Relaxed structures from a DFT study of an O vacancy holding one H in amorphous Ga-Zn oxide (Ga:Zn = 1:5)

They can include metastable forms and reference structures, such as a clean host or a free molecule. Learned potentials proposed many of the starting structures, and made any amorphous part.

A periodic cell (Ga12HO77Zn60, charge +1), relaxed in r2SCAN:
150
Lattice="12.4633 0 0 0 12.4633 0 0 0 12.4633" pbc="T T T"
O 7.304 3.281 0.138
O 2.272 4.471 0.177
O 7.278 7.17 0.459
O 6.373 0.062 0.572
O 2.969 11.809 0.822
Zn 0.47 4.911 0.916
O 5.211 9.539 0.934
O 0.235 9.167 0.984
O 4.637 2.631 1.128
O 3.214 7 1.091
Zn 11.93 7.355 1.064
Zn 7.255 9.089 1.14
Zn 2.744 2.831 1.205
O 11.888 3.364 1.219
Zn 10.762 9.862 1.246
Zn 7.424 1.57 1.264
O 10.037 7.932 1.317
Zn 4.859 11.595 1.333
Zn 9.946 3.73 1.46
Zn 6.293 5.908 1.515
Zn 10.337 0.396 1.585
Ga 4.266 8.297 1.906
O 12.248 0.538 1.989
Zn 1.764 0.179 2.107
O 9.265 1.931 2.057
Zn 1.478 9.622 2.258
O 0.391 6.291 2.451
Zn 2.3 6.16 2.574
O 10.408 11.075 2.705
O 2.006 2.011 2.802
Zn 0.051 2.364 2.78
Zn 5.42 3.028 2.871
O 9.983 5.047 2.889
O 5.506 7.381 2.94
O 6.212 4.765 3.006
Zn 9.618 6.932 3.001
O 6.886 1.674 3.146
O 2.976 8.82 3.089
O 7.624 9.536 3.079
O 4.819 11.445 3.287
O 1.414 11.138 3.397
Zn 12.053 11.856 3.604
Zn 9.512 9.754 3.848
O 3.033 5.099 3.926
Zn 5.501 0.693 4.021
Zn 8.658 1.882 3.984
Ga 6.912 8.023 3.967
O 11.355 2.701 4.222
Zn 4.856 5.564 4.239
O 8.099 6.726 4.229
O 10.681 8.106 4.246
Zn 12.153 6.792 4.267
Zn 6.323 10.706 4.333
Zn 3.165 11.04 4.324
Ga 10.486 4.286 4.49
Zn 7.537 4.895 4.526
Zn 2.753 2.028 4.602
O 4.654 2.36 4.595
Zn 2.918 7.945 4.832
O 8.839 3.605 5.111
O 1.362 6.971 5.232
O 11.931 0.104 5.421
Zn 1.775 4.946 5.44
O 2.747 0.164 5.483
O 6.617 9.097 5.498
O 11.466 5.404 5.575
O 5.992 12.163 5.634
O 8.948 0.846 5.703
O 4.555 7.028 5.698
O 3.594 9.63 5.694
O 1.513 3.022 5.764
O 6.003 4.617 5.793
O 9.528 10.137 5.793
Zn 12.129 2.17 5.902
Zn 10.202 11.905 5.852
Zn 10.388 8.257 6.187
Zn 5.634 2.783 6.36
Ga 5.054 8.671 6.373
Zn 1.079 12.29 6.425
Zn 4.328 0.208 6.659
Zn 7.436 0.182 6.841
Zn 9.089 2.578 6.837
Zn 5.163 5.648 7.04
Zn 1.093 7.213 7.14
Zn 8.12 9.52 7.083
O 10.982 2.995 7.337
O 11.85 8.149 7.434
O 4.209 2.01 7.495
O 7.232 2.085 7.484
Zn 2.272 2.511 7.493
Zn 11.739 4.877 7.485
O 1.429 5.289 7.485
Zn 2.944 10.058 7.52
O 9.004 7.928 7.75
O 1.216 10.944 7.817
O 7.323 11.02 7.939
O 0.892 1.219 7.952
O 4.206 11.396 8.071
O 2.323 8.327 8.207
O 5.274 8.821 8.176
Zn 0.493 9.374 8.542
O 4.305 5.838 8.608
Ga 5.715 10.606 8.714
Zn 11.803 2.055 8.901
Ga 2.652 5.109 8.868
Zn 10.735 7.579 9.011
Zn 1.709 12.285 9.132
O 11.518 5.757 9.212
Zn 3.886 7.689 9.178
O 2.575 3.341 9.339
Zn 8.041 7.216 9.332
O 10.718 0.507 9.426
Zn 7.045 2.098 9.418
Zn 4.091 1.963 9.483
O 8.859 2.862 10.022
H 6.782 8.005 10.08
O 3.147 0.475 10.2
O 7.51 5.479 10.237
O 12.429 8.565 10.158
O 7.777 0.411 10.421
O 5.534 2.707 10.445
O 2.267 6.008 10.446
Zn 0.502 6.752 10.428
Ga 9.43 1.191 10.556
O 12.158 3.097 10.583
O 9.539 7.694 10.6
O 5.69 10.742 10.556
Zn 11.149 4.761 10.876
Zn 11.484 12.019 10.916
Zn 1.617 3.356 11.022
O 0.929 11.553 10.985
O 4.396 7.546 11.059
Ga 8.234 4.124 11.21
Zn 6.225 6.614 11.151
Zn 9.355 9.43 11.245
Zn 5.13 9.219 11.484
Ga 6.994 11.67 11.548
Zn 0.279 9.755 11.595
Ga 2.325 0.134 11.77
O 10.842 10.447 11.842
Ga 3.395 6.001 11.994
O 10.463 0.901 12.107
O 12.151 6.109 12.064
Ga 5.503 3.366 12.153
O 9.649 4.828 12.2
O 7.948 10.22 12.206
O 1.604 1.768 12.301
Zn 12.072 2.009 12.308
O 5.127 5.224 12.268
Zn 9.184 6.777 12.345

A periodic cell (Ga12HO77Zn60, charge +1), relaxed in HSE06:
150
Lattice="12.4633 0 0 0 12.4633 0 0 0 12.4633" pbc="T T T"
O 7.304 3.273 0.131
O 2.273 4.452 0.147
O 7.264 7.166 0.453
O 6.374 0.051 0.572
O 2.968 11.82 0.811
Zn 0.499 4.917 0.927
O 5.184 9.537 0.939
O 0.237 9.155 0.989
O 4.644 2.635 1.121
O 3.248 6.972 1.058
Zn 11.92 7.344 1.061
Zn 7.24 9.082 1.139
Zn 2.751 2.824 1.186
O 11.897 3.372 1.219
Zn 10.77 9.842 1.249
Zn 7.426 1.565 1.261
O 10.03 7.921 1.316
Zn 4.851 11.597 1.332
Zn 9.957 3.736 1.469
Zn 6.267 5.905 1.504
Zn 10.354 0.396 1.591
Ga 4.263 8.273 1.894
O 12.255 0.534 2.014
Zn 1.764 0.182 2.098
O 9.269 1.922 2.057
Zn 1.469 9.596 2.285
O 0.383 6.293 2.453
Zn 2.293 6.295 2.61
O 10.428 11.061 2.709
O 2.015 2.014 2.794
Zn 0.057 2.367 2.774
Zn 5.435 3.031 2.863
O 9.976 5.047 2.899
O 5.518 7.398 2.929
O 6.209 4.773 3.008
Zn 9.611 6.931 3.01
O 6.884 1.666 3.139
O 2.898 8.627 3.061
O 7.627 9.537 3.077
O 4.81 11.448 3.289
O 1.445 11.124 3.39
Zn 12.074 11.839 3.61
O 3.022 5.17 3.936
Zn 9.515 9.758 3.856
Zn 5.497 0.702 4.028
Zn 8.652 1.883 3.98
Ga 6.911 8.031 3.965
O 11.37 2.72 4.222
Zn 4.854 5.55 4.245
O 8.09 6.738 4.237
O 10.676 8.106 4.249
Zn 12.148 6.791 4.275
Zn 6.326 10.716 4.321
Zn 3.168 11.085 4.355
Ga 10.482 4.287 4.493
Zn 7.534 4.907 4.534
Zn 2.753 2.042 4.597
O 4.655 2.369 4.588
Zn 2.925 7.929 4.884
O 8.837 3.605 5.102
O 1.343 6.984 5.251
O 11.938 0.101 5.419
Zn 1.775 4.958 5.442
O 2.74 0.184 5.501
O 6.62 9.116 5.485
O 11.447 5.407 5.581
O 5.989 12.17 5.63
O 8.947 0.843 5.704
O 4.591 7.054 5.7
O 3.598 9.638 5.677
O 1.519 3.031 5.766
O 6.002 4.623 5.802
O 9.538 10.147 5.799
Zn 12.133 2.185 5.898
Zn 10.211 11.917 5.87
Zn 10.389 8.263 6.192
Zn 5.63 2.793 6.367
Ga 5.067 8.703 6.363
Zn 1.07 12.295 6.444
Zn 4.329 0.217 6.672
Zn 7.431 0.185 6.838
Zn 9.08 2.58 6.824
Zn 5.186 5.692 7.035
Zn 8.132 9.531 7.086
Zn 1.078 7.207 7.154
O 10.977 2.993 7.336
O 11.847 8.161 7.442
O 4.206 2.016 7.495
O 7.231 2.083 7.49
Zn 2.267 2.511 7.495
Zn 11.725 4.875 7.489
O 1.428 5.288 7.492
Zn 2.949 10.059 7.515
O 9.004 7.929 7.745
O 1.226 10.943 7.822
O 7.32 11.022 7.943
O 0.886 1.221 7.96
O 4.217 11.388 8.065
O 2.329 8.328 8.195
O 5.27 8.831 8.162
Zn 0.505 9.367 8.541
O 4.301 5.83 8.594
Ga 5.718 10.604 8.717
Zn 11.784 2.044 8.899
Ga 2.653 5.11 8.865
Zn 10.739 7.583 9.017
Zn 1.697 12.286 9.139
O 11.516 5.764 9.215
Zn 3.891 7.681 9.168
O 2.576 3.346 9.335
Zn 8.05 7.203 9.327
O 10.709 0.494 9.433
Zn 7.059 2.09 9.427
Zn 4.085 1.969 9.482
O 8.864 2.847 10.043
H 6.77 8.003 10.045
O 3.142 0.476 10.198
O 7.523 5.466 10.233
O 12.446 8.567 10.163
O 7.786 0.398 10.436
O 5.538 2.687 10.445
O 2.276 6.015 10.435
Zn 0.506 6.752 10.437
Ga 9.433 1.179 10.568
O 12.153 3.096 10.576
O 9.532 7.706 10.598
O 5.685 10.739 10.554
Zn 11.155 4.767 10.882
Zn 11.479 12.007 10.923
Zn 1.611 3.344 11.011
O 4.407 7.543 11.043
O 0.926 11.551 10.986
Zn 6.224 6.596 11.137
Ga 8.24 4.118 11.214
Zn 9.345 9.443 11.239
Zn 5.114 9.22 11.488
Ga 6.984 11.663 11.548
Zn 0.279 9.753 11.604
Ga 2.322 0.131 11.761
O 10.838 10.438 11.847
Ga 3.401 5.977 11.975
O 10.478 0.894 12.109
Ga 5.509 3.354 12.144
O 12.163 6.098 12.067
O 9.646 4.829 12.2
O 5.129 5.206 12.246
O 7.926 10.208 12.198
O 1.598 1.756 12.294
Zn 12.069 2.03 12.302
Zn 9.167 6.779 12.336

A periodic cell (Ga12HO77Zn60, charge +1), relaxed in r2SCAN:
150
Lattice="12.4633 0 0 0 12.4633 0 0 0 12.4633" pbc="T T T"
O 7.296 3.288 0.143
O 2.233 4.421 0.168
O 7.243 7.167 0.41
O 6.403 0.041 0.586
O 2.966 11.812 0.831
Zn 0.479 4.926 0.986
O 3.233 7.008 1.037
Zn 11.898 7.356 1.046
O 0.203 9.178 0.98
O 5.185 9.572 1
O 4.619 2.588 1.131
Zn 7.25 9.073 1.146
Zn 2.725 2.8 1.211
O 11.884 3.369 1.218
Zn 10.714 9.857 1.194
Zn 7.426 1.569 1.267
O 10.001 7.928 1.251
Zn 4.854 11.626 1.348
Zn 9.949 3.74 1.453
Zn 6.325 5.921 1.513
Zn 10.336 0.398 1.608
Ga 4.246 8.289 1.921
O 12.246 0.551 2.022
Zn 1.754 0.169 2.115
O 9.258 1.938 2.052
Zn 1.424 9.576 2.307
O 0.345 6.318 2.468
Zn 2.258 6.391 2.654
O 10.417 11.072 2.669
O 1.995 2.002 2.817
Zn 0.043 2.382 2.798
O 9.939 5.075 2.846
Zn 5.385 3.055 2.873
O 6.197 4.779 2.984
Zn 9.613 6.965 2.975
O 5.507 7.408 2.955
O 6.847 1.683 3.127
O 2.833 8.552 3.089
O 7.636 9.556 3.057
O 4.782 11.456 3.299
O 1.426 11.11 3.408
Zn 12.057 11.854 3.621
O 3.059 5.171 3.859
Zn 9.527 9.783 3.86
Zn 5.47 0.717 4.027
Zn 8.612 1.889 3.966
Ga 6.925 8.059 3.968
O 11.367 2.813 4.225
Zn 4.861 5.637 4.226
O 8.091 6.741 4.206
O 10.685 8.135 4.208
Zn 12.123 6.773 4.32
Zn 6.305 10.732 4.326
Zn 3.147 11.104 4.376
Ga 10.405 4.343 4.469
Zn 7.499 4.923 4.521
Zn 2.723 2.046 4.624
O 4.625 2.383 4.595
Zn 2.864 7.953 4.981
O 8.777 3.598 5.065
O 1.321 6.916 5.281
O 11.926 0.171 5.408
O 2.72 0.199 5.511
Zn 1.964 4.953 5.457
O 6.632 9.143 5.482
O 11.189 5.533 5.633
O 5.957 12.184 5.632
O 8.913 0.852 5.667
O 4.569 7.07 5.747
O 3.612 9.653 5.683
O 1.499 3.062 5.77
O 5.96 4.655 5.778
O 9.569 10.17 5.787
Zn 10.206 11.947 5.843
Zn 12.106 2.296 5.916
Zn 10.418 8.189 6.167
Zn 5.588 2.83 6.361
Ga 5.092 8.719 6.391
Zn 1.043 12.377 6.461
Zn 4.309 0.271 6.676
Zn 7.421 0.189 6.81
Zn 9.008 2.586 6.806
Zn 5.211 5.723 7.069
Zn 8.182 9.552 7.101
Zn 1.095 7.022 7.244
O 10.874 2.972 7.336
O 1.997 5.312 7.44
O 11.931 8.109 7.422
O 4.165 2.063 7.503
O 7.18 2.089 7.471
Zn 2.226 2.669 7.546
Zn 10.87 4.991 7.539
Zn 2.959 10.101 7.517
O 9.085 7.96 7.664
O 1.226 10.979 7.813
H 9.174 5.207 7.913
O 7.368 11.054 7.937
O 0.891 1.294 7.988
O 4.246 11.411 8.045
O 2.409 8.331 8.179
O 5.404 8.839 8.188
Zn 0.586 9.34 8.483
Ga 5.755 10.643 8.702
O 4.637 5.871 8.784
Zn 11.762 2.097 8.889
Zn 8.591 6.459 8.892
Ga 2.973 5.117 8.963
Zn 10.868 7.696 9.079
Zn 1.645 12.32 9.149
O 11.603 5.8 9.219
Zn 3.962 7.74 9.186
O 10.722 0.517 9.43
Zn 7.047 2.074 9.403
O 2.66 3.373 9.433
Zn 4.088 1.912 9.482
O 8.845 2.865 10.027
O 0.04 8.539 10.13
O 3.122 0.445 10.204
O 7.531 5.509 10.246
O 7.796 0.415 10.425
O 5.541 2.65 10.449
Zn 0.616 6.713 10.415
O 2.439 6.108 10.456
O 9.438 7.624 10.467
O 5.68 10.816 10.537
Ga 9.443 1.201 10.562
O 12.134 3.093 10.593
Zn 11.202 4.801 10.887
Zn 11.446 11.98 10.906
Zn 1.589 3.307 11.018
O 4.663 7.645 10.993
O 0.897 11.537 10.997
Zn 6.164 6.472 11.092
Zn 9.289 9.363 11.139
Ga 8.24 4.111 11.226
Zn 5.179 9.325 11.548
Ga 7.007 11.681 11.54
Zn 0.262 9.731 11.585
Ga 2.303 0.107 11.776
O 10.782 10.369 11.759
O 10.461 0.869 12.119
Ga 3.371 5.88 12.072
O 12.232 6.114 12.059
O 7.867 10.13 12.114
Ga 5.491 3.3 12.155
O 9.66 4.845 12.173
O 5.101 5.156 12.249
O 1.579 1.738 12.308
Zn 12.054 2.001 12.32
Zn 9.133 6.789 12.272

A periodic cell (Ga12HO77Zn60, charge +1), relaxed in HSE06:
150
Lattice="12.4633 0 0 0 12.4633 0 0 0 12.4633" pbc="T T T"
O 7.29 3.29 0.142
O 2.225 4.413 0.173
O 7.243 7.162 0.417
O 6.399 0.036 0.58
O 2.961 11.821 0.817
Zn 0.468 4.921 0.983
O 3.239 6.999 1.029
Zn 11.906 7.35 1.048
O 0.214 9.169 0.975
O 5.17 9.57 0.995
O 4.622 2.599 1.13
Zn 7.24 9.075 1.14
Zn 2.727 2.786 1.202
O 11.877 3.364 1.22
Zn 10.726 9.839 1.194
Zn 7.419 1.566 1.268
O 10.008 7.916 1.256
Zn 4.847 11.627 1.346
Zn 9.944 3.738 1.46
Zn 6.313 5.924 1.524
Zn 10.342 0.393 1.607
Ga 4.248 8.278 1.909
O 12.243 0.545 2.031
Zn 1.747 0.171 2.107
O 9.254 1.924 2.051
Zn 1.433 9.572 2.303
O 0.35 6.309 2.467
Zn 2.26 6.394 2.652
O 10.426 11.059 2.666
O 1.995 2 2.812
Zn 0.04 2.374 2.794
Zn 5.396 3.054 2.874
O 9.94 5.07 2.855
O 5.515 7.416 2.939
O 6.197 4.782 2.997
Zn 9.614 6.959 2.987
O 6.844 1.678 3.126
O 2.837 8.536 3.074
O 7.639 9.553 3.052
O 4.785 11.467 3.297
O 1.435 11.105 3.396
Zn 12.065 11.84 3.619
O 3.058 5.19 3.873
Zn 9.53 9.781 3.861
Zn 5.467 0.724 4.038
Zn 8.607 1.888 3.965
Ga 6.921 8.064 3.959
O 11.375 2.813 4.228
Zn 4.862 5.616 4.24
O 8.08 6.748 4.205
O 10.686 8.131 4.214
Zn 12.126 6.77 4.325
Zn 6.306 10.74 4.319
Zn 3.15 11.109 4.376
Ga 10.409 4.334 4.469
Zn 7.501 4.931 4.538
Zn 2.722 2.044 4.621
O 4.624 2.387 4.596
Zn 2.881 7.947 4.968
O 8.781 3.598 5.059
O 1.327 6.928 5.276
O 11.93 0.156 5.406
O 2.72 0.197 5.512
Zn 1.955 4.957 5.464
O 6.627 9.15 5.464
O 11.205 5.513 5.626
O 5.958 12.188 5.631
O 8.911 0.85 5.672
O 4.588 7.085 5.737
O 3.612 9.652 5.678
O 1.505 3.062 5.773
O 5.963 4.657 5.795
O 9.576 10.177 5.788
Zn 12.11 2.307 5.919
Zn 10.211 11.958 5.862
Zn 10.433 8.223 6.177
Zn 5.585 2.833 6.372
Ga 5.095 8.734 6.377
Zn 1.041 12.371 6.464
Zn 4.305 0.268 6.681
Zn 7.417 0.193 6.813
Zn 9.001 2.589 6.799
Zn 5.214 5.752 7.065
Zn 8.194 9.558 7.105
Zn 1.116 7.04 7.232
O 10.87 2.973 7.336
O 1.997 5.32 7.444
O 11.944 8.119 7.421
O 4.163 2.059 7.507
O 7.179 2.087 7.481
Zn 2.227 2.661 7.548
Zn 10.872 4.993 7.535
Zn 2.962 10.105 7.512
O 9.099 7.972 7.678
O 1.233 10.978 7.816
H 9.16 5.206 7.904
O 7.372 11.054 7.94
O 0.884 1.294 7.986
O 4.259 11.4 8.04
O 2.42 8.337 8.182
O 5.414 8.841 8.168
Zn 0.601 9.335 8.485
Ga 5.762 10.638 8.698
O 4.624 5.865 8.776
Zn 11.749 2.09 8.886
Zn 8.587 6.466 8.905
Ga 2.965 5.121 8.965
Zn 10.875 7.699 9.078
Zn 1.633 12.323 9.15
O 11.596 5.805 9.22
Zn 3.982 7.737 9.175
O 10.71 0.512 9.433
Zn 7.053 2.075 9.415
O 2.657 3.379 9.431
Zn 4.082 1.918 9.487
O 8.842 2.861 10.049
O 0.048 8.541 10.131
O 3.114 0.445 10.2
O 7.525 5.51 10.257
O 7.802 0.411 10.434
Zn 0.611 6.715 10.424
O 5.538 2.643 10.457
O 2.435 6.096 10.464
O 9.436 7.631 10.47
O 5.682 10.818 10.527
Ga 9.442 1.198 10.569
O 12.13 3.093 10.59
Zn 11.196 4.801 10.884
Zn 11.433 11.972 10.908
Zn 1.583 3.305 11.014
O 4.671 7.66 10.98
O 0.888 11.542 10.994
Zn 6.164 6.478 11.119
Zn 9.28 9.373 11.133
Ga 8.234 4.114 11.232
Zn 5.155 9.342 11.545
Ga 7 11.68 11.537
Zn 0.261 9.734 11.583
Ga 2.296 0.107 11.766
O 10.78 10.361 11.761
O 10.466 0.864 12.114
Ga 3.359 5.862 12.075
O 12.226 6.107 12.06
O 7.855 10.131 12.106
Ga 5.491 3.303 12.154
O 9.653 4.843 12.173
O 5.09 5.153 12.249
O 1.576 1.733 12.3
Zn 12.05 2.011 12.314
Zn 9.134 6.789 12.272

A periodic cell (Ga12HO77Zn60, charge +1), relaxed in r2SCAN:
150
Lattice="12.4633 0 0 0 12.4633 0 0 0 12.4633" pbc="T T T"
O 2.22 4.422 0.145
O 7.241 3.197 0.308
O 7.268 7.056 0.446
O 6.43 12.447 0.623
O 2.958 11.791 0.84
Zn 0.449 4.917 0.919
O 0.198 9.175 0.896
O 5.199 9.604 0.865
O 3.199 7.013 1.048
Zn 11.946 7.34 0.993
Zn 7.269 9.027 1.061
Zn 10.677 9.818 1.08
O 4.595 2.567 1.204
Zn 2.705 2.799 1.209
O 11.903 3.35 1.207
O 10.044 7.87 1.156
Zn 7.421 1.485 1.363
Zn 4.862 11.588 1.387
Zn 10.001 3.745 1.533
Zn 10.314 0.387 1.553
Zn 6.309 5.98 1.742
Ga 4.256 8.35 1.822
O 12.239 0.576 1.942
Zn 1.738 0.19 2.091
O 9.28 1.941 2.052
Zn 1.446 9.628 2.168
O 0.469 6.32 2.378
O 10.431 11.074 2.538
Zn 2.383 6.132 2.594
O 1.976 2.008 2.825
Zn 0.031 2.363 2.797
O 5.555 7.538 2.823
Zn 5.395 3.084 2.907
O 10.086 5.127 2.875
Zn 9.584 6.996 2.932
O 7.848 9.347 2.871
O 2.992 8.935 3.005
O 6.908 1.771 3.217
O 6.088 4.827 3.199
O 1.33 11.12 3.352
O 4.741 11.569 3.351
Zn 12.003 11.859 3.542
Zn 9.527 9.799 3.721
Ga 6.948 8.107 3.896
Zn 8.711 2.015 3.999
O 2.959 4.997 3.956
Zn 5.539 0.778 4.071
O 10.75 8.139 4.132
O 11.253 2.703 4.177
O 8.081 6.744 4.178
Zn 12.242 6.886 4.176
Zn 3.028 11.125 4.282
Ga 10.541 4.371 4.482
Zn 2.739 2.083 4.617
O 4.632 2.447 4.665
Zn 7.476 4.978 4.667
Zn 4.718 5.313 4.668
Zn 3.067 8.014 4.717
Zn 5.684 10.696 4.818
O 1.451 7.106 5.125
O 8.893 3.75 5.155
O 11.933 0.164 5.354
Zn 1.601 4.959 5.396
O 2.682 0.19 5.495
O 11.751 5.343 5.489
O 6.661 9.144 5.465
O 4.548 7.054 5.572
O 3.877 9.721 5.632
O 9.636 10.261 5.628
O 8.922 0.977 5.728
Zn 12.082 2.201 5.847
O 1.45 3.005 5.788
Zn 10.177 12.055 5.779
O 5.881 12.357 5.769
O 6.041 4.664 6.031
Zn 10.583 8.442 6.061
Ga 5.177 8.482 6.436
Zn 1.012 12.318 6.45
Zn 5.569 2.854 6.474
Zn 4.203 0.296 6.734
Zn 7.421 0.316 6.864
Zn 9.085 2.692 6.865
Zn 8.206 9.721 6.884
Zn 1.25 7.241 7.04
O 11.008 3.029 7.338
O 11.969 8.109 7.347
Zn 3.013 10.048 7.403
Zn 2.207 2.55 7.525
Zn 11.85 4.886 7.477
O 1.481 5.319 7.484
O 4.152 2.063 7.567
O 7.247 2.183 7.572
Zn 6.158 5.739 7.622
O 9.229 8.214 7.554
O 1.27 10.903 7.761
O 7.35 11.101 7.874
O 0.912 1.177 8.012
O 4.191 11.397 8.077
O 2.457 8.338 8.154
O 5.447 8.823 8.205
O 4.431 5.814 8.457
Zn 7.99 7.095 8.462
Zn 0.569 9.318 8.486
Ga 5.748 10.663 8.655
Ga 2.802 5.123 8.798
Zn 11.806 2.028 8.883
Zn 10.728 7.587 8.928
Zn 4.003 7.621 9.125
Zn 1.779 12.207 9.111
O 11.505 5.756 9.185
O 10.713 0.467 9.367
O 2.567 3.385 9.357
Zn 4.048 1.98 9.54
Zn 7.023 2.06 9.488
H 7.431 5.263 9.595
O 8.868 2.822 10.104
O 12.394 8.479 10.061
O 3.148 0.449 10.225
Zn 0.553 6.673 10.334
O 9.176 7.567 10.296
O 7.781 0.386 10.431
O 2.395 6.09 10.387
Ga 9.452 1.118 10.527
O 5.517 2.626 10.538
O 5.681 10.826 10.491
O 12.121 3.05 10.584
O 7.278 5.16 10.554
Zn 11.154 4.737 10.848
Zn 11.482 11.94 10.839
Zn 1.574 3.305 11
O 4.633 7.588 10.974
Zn 9.279 9.316 10.991
O 0.926 11.485 10.961
Zn 6.152 6.491 11.353
Zn 5.131 9.318 11.427
Ga 8.291 3.89 11.458
Zn 0.238 9.677 11.496
O 10.754 10.322 11.64
Ga 7.001 11.639 11.55
Ga 2.304 0.082 11.774
Ga 3.331 5.901 12.023
O 12.185 6.082 11.989
O 7.876 10.074 12.024
O 10.482 0.811 12.071
Ga 5.457 3.31 12.233
O 9.669 4.817 12.221
Zn 9.147 6.774 12.185
O 1.595 1.729 12.291
Zn 12.066 1.951 12.334
O 5.022 5.14 12.341

A periodic cell (Ga12HO77Zn60, charge +1), relaxed in HSE06:
150
Lattice="12.4633 0 0 0 12.4633 0 0 0 12.4633" pbc="T T T"
O 2.142 4.376 0.137
O 7.219 3.178 0.291
O 7.29 7.041 0.51
O 6.432 12.428 0.63
O 2.956 11.78 0.821
Zn 0.412 4.918 0.942
O 0.216 9.179 0.888
O 5.184 9.584 0.867
O 3.248 6.928 0.997
Zn 11.959 7.35 0.972
O 10.056 7.877 1.137
Zn 7.257 9.049 1.078
Zn 10.706 9.813 1.087
O 4.588 2.564 1.18
Zn 2.7 2.781 1.188
O 11.891 3.334 1.216
Zn 7.41 1.483 1.361
Zn 4.856 11.562 1.387
Zn 9.997 3.73 1.539
Zn 10.336 0.385 1.569
Ga 4.267 8.277 1.771
O 12.252 0.562 1.967
Zn 6.634 6.096 2.033
Zn 1.747 0.189 2.072
O 9.275 1.922 2.056
Zn 1.472 9.613 2.166
O 0.452 6.334 2.379
Zn 2.372 6.22 2.606
O 10.464 11.062 2.551
O 1.984 2.002 2.817
Zn 0.039 2.353 2.796
Zn 5.388 3.089 2.874
O 10.094 5.117 2.877
Zn 9.627 6.993 2.899
O 5.565 7.605 2.858
O 2.932 8.719 2.942
O 7.861 9.409 2.881
O 6.897 1.773 3.208
O 6.077 4.807 3.244
O 1.376 11.1 3.341
O 4.73 11.569 3.353
Zn 12.044 11.839 3.549
Zn 9.549 9.816 3.74
O 7.973 6.698 3.93
Ga 6.957 8.191 3.906
Zn 8.695 2.009 3.994
O 2.946 5.059 3.968
Zn 5.526 0.789 4.062
O 11.27 2.708 4.181
Zn 12.24 6.891 4.19
O 10.717 8.122 4.155
Zn 3.032 11.176 4.317
Ga 10.551 4.365 4.478
Zn 2.737 2.107 4.611
O 4.629 2.457 4.649
Zn 7.465 4.963 4.706
Zn 4.71 5.326 4.681
Zn 3.076 8.011 4.74
Zn 5.673 10.714 4.835
O 8.901 3.758 5.149
O 1.437 7.137 5.144
O 11.947 0.159 5.351
Zn 1.601 4.979 5.402
O 2.674 0.221 5.509
O 11.739 5.349 5.489
O 6.677 9.163 5.481
O 4.57 7.073 5.586
O 3.881 9.734 5.614
O 8.931 0.976 5.716
O 9.652 10.274 5.65
Zn 12.093 2.214 5.849
O 1.454 3.021 5.787
Zn 10.197 12.067 5.796
O 5.88 12.378 5.76
O 6.04 4.677 6.055
Zn 10.59 8.46 6.086
Ga 5.185 8.501 6.437
Zn 5.565 2.865 6.466
Zn 1.011 12.322 6.462
Zn 4.205 0.318 6.733
Zn 7.425 0.325 6.844
Zn 9.085 2.695 6.85
Zn 8.23 9.739 6.923
Zn 1.256 7.243 7.054
O 11.004 3.032 7.335
O 11.975 8.118 7.358
Zn 3.026 10.055 7.411
Zn 2.202 2.559 7.524
Zn 11.838 4.893 7.478
O 1.463 5.319 7.492
O 4.145 2.082 7.554
O 7.257 2.182 7.56
O 9.224 8.209 7.559
Zn 6.138 5.75 7.65
O 1.277 10.906 7.759
O 7.351 11.123 7.874
O 0.9 1.191 8.005
O 4.202 11.41 8.056
O 2.468 8.349 8.156
O 5.445 8.857 8.192
O 4.389 5.826 8.428
Zn 7.989 7.106 8.526
Zn 0.59 9.313 8.486
Ga 5.751 10.685 8.651
Ga 2.781 5.131 8.806
Zn 11.785 2.023 8.876
Zn 10.732 7.599 8.933
Zn 4.024 7.624 9.136
Zn 1.748 12.219 9.11
O 11.48 5.756 9.187
O 10.711 0.461 9.376
O 2.568 3.39 9.357
Zn 4.048 1.976 9.523
Zn 7.064 2.014 9.473
H 7.371 5.253 9.64
O 8.874 2.813 10.126
O 12.392 8.489 10.06
O 3.127 0.456 10.21
Zn 0.521 6.675 10.336
O 9.184 7.591 10.302
O 7.823 0.362 10.441
O 2.36 6.098 10.375
Ga 9.472 1.12 10.548
O 5.551 2.518 10.517
O 5.665 10.881 10.476
O 12.103 3.039 10.579
O 7.344 5.224 10.608
Zn 11.14 4.728 10.847
Zn 11.475 11.929 10.844
O 4.699 7.637 10.945
O 0.92 11.48 10.948
Zn 1.555 3.266 10.982
Zn 9.262 9.338 11.002
Zn 5.172 9.351 11.414
Ga 8.281 3.884 11.466
Zn 6.102 6.449 11.47
Zn 0.238 9.681 11.493
Ga 6.99 11.652 11.545
O 10.746 10.322 11.651
Ga 2.305 0.063 11.757
Ga 3.257 5.802 11.997
O 12.166 6.072 11.99
O 7.814 10.051 11.995
O 10.499 0.8 12.081
O 4.904 5.014 12.06
Ga 5.445 3.258 12.183
O 9.662 4.798 12.234
Zn 9.144 6.764 12.167
O 1.584 1.694 12.284
Zn 12.066 1.958 12.333
